Relaxed crystal structures

ZrO (Pm-3m), relaxed in r2SCAN:
{"group": "Pm-3m", "cell": {"a": 4.4}, "sites": [["Zr", "3c", 0, 0.5, 0.5], ["O", "3d", 0.5, 0, 0]]}

Zr6O5 (Imm2), relaxed in r2SCAN:
{"group": "Imm2", "cell": {"a": 6.405, "b": 9.123, "c": 5.246}, "sites": [["Zr", "2a", 0, 0, -0.0162], ["Zr", "2b", 0, 0.5, 0.5], ["Zr", "8e", 0.2503, 0.3334, -0.0029], ["O", "2b", 0, 0.5, 0.9061], ["O", "4d", 0, 0.2059, 0.7895], ["O", "4d", 0, 0.2934, 0.2975]]}

Zr3O2 (Amm2), relaxed in r2SCAN:
{"group": "Amm2", "cell": {"a": 3.202, "b": 9.038, "c": 5.232}, "sites": [["Zr", "2a", 0, 0, -0.016], ["Zr", "4e", 0.5, 0.3336, 0.0032], ["O", "4d", 0, 0.2146, 0.7936]]}

Zr2O (Pnnm), relaxed in r2SCAN:
{"group": "Pnnm", "cell": {"a": 5.742, "b": 5.163, "c": 3.214}, "sites": [["Zr", "4g", 0.3381, 0.2408, 0], ["O", "2a", 0, 0, 0]]}

Zr2O3 (P-4m2), relaxed in r2SCAN:
{"group": "P-4m2", "cell": {"a": 3.15, "c": 5.677}, "sites": [["Zr", "2g", 0, 0.5, 0.2538], ["O", "2g", 0, 0.5, 0.8635], ["O", "1c", 0.5, 0.5, 0.5]]}

Zr3O4 (I-4m2), relaxed in r2SCAN:
{"group": "I-4m2", "cell": {"a": 3.09, "c": 17.934}, "sites": [["Zr", "2a", 0, 0, 0], ["Zr", "4e", 0, 0, 0.3292], ["O", "2b", 0, 0, 0.5], ["O", "4e", 0, 0, 0.124], ["O", "2c", 0, 0.5, 0.25]]}

Zr3O4 (Amm2), relaxed in PBEsol:
{"group": "Amm2", "cell": {"a": 3.198, "b": 9.314, "c": 5.435}, "sites": [["Zr", "2a", 0, 0, 0.01], ["Zr", "4e", 0.5, 0.3328, -0.0064], ["O", "2a", 0, 0, 0.3931], ["O", "4d", 0, 0.212, 0.8119], ["O", "2b", 0.5, 0, 0.7516]]}

Zr3O4 (P-4m2), relaxed in r2SCAN:
{"group": "P-4m2", "cell": {"a": 3.119, "c": 16.918}, "sites": [["Zr", "2g", 0, 0.5, 0.0752], ["Zr", "2g", 0, 0.5, 0.7536], ["Zr", "2g", 0, 0.5, 0.4143], ["O", "2g", 0, 0.5, 0.8853], ["O", "2g", 0, 0.5, 0.2096], ["O", "2g", 0, 0.5, 0.5463], ["O", "2e", 0, 0, 0.3309]]}

Zr2O3 (P42/nmc), relaxed in r2SCAN:
{"group": "P4_2/nmc", "origin": 1, "cell": {"a": 3.15, "c": 11.355}, "sites": [["Zr", "4d", 0, 0.5, 0.1229], ["O", "4d", 0, 0.5, 0.3183], ["O", "2a", 0, 0, 0]]}

Zr2O3 (Pmc21), relaxed in PBEsol:
{"group": "Pmc2_1", "cell": {"a": 3.161, "b": 6.415, "c": 5.465}, "sites": [["Zr", "2a", 0, 0.8764, 0.246], ["Zr", "2b", 0.5, 0.3816, 0.2582], ["O", "2a", 0, 0.1921, 0.3748], ["O", "2a", 0, 0.4196, 0.9457], ["O", "2b", 0.5, 0.0862, 0.0336]]}

Zr3O4 (Pmm2), relaxed in r2SCAN:
{"group": "Pmm2", "cell": {"a": 9.458, "b": 3.181, "c": 5.615}, "sites": [["Zr", "1b", 0, 0.5, 0.254], ["Zr", "2f", 0.3331, 0.5, 0.2656], ["Zr", "1c", 0.5, 0, 0.7579], ["Zr", "2e", 0.1695, 0, 0.7527], ["O", "2f", 0.3338, 0.5, 0.8768], ["O", "1c", 0.5, 0, 0.1478], ["O", "2e", 0.1599, 0, 0.1415], ["O", "1d", 0.5, 0.5, 0.513], ["O", "2f", 0.1645, 0.5, 0.5108]]}

Zr2O (I41/amd), relaxed in r2SCAN:
{"group": "I4_1/amd", "origin": 1, "cell": {"a": 4.554, "c": 9.223}, "sites": [["Zr", "8e", 0, 0, 0.2432], ["O", "4a", 0, 0, 0]]}

Zr2O (Imma), relaxed in r2SCAN:
{"group": "Imma", "cell": {"a": 4.658, "b": 4.435, "c": 9.324}, "sites": [["Zr", "4e", 0, 0.25, 0.1098], ["Zr", "4e", 0, 0.25, 0.6224], ["O", "4e", 0, 0.25, 0.8623]]}
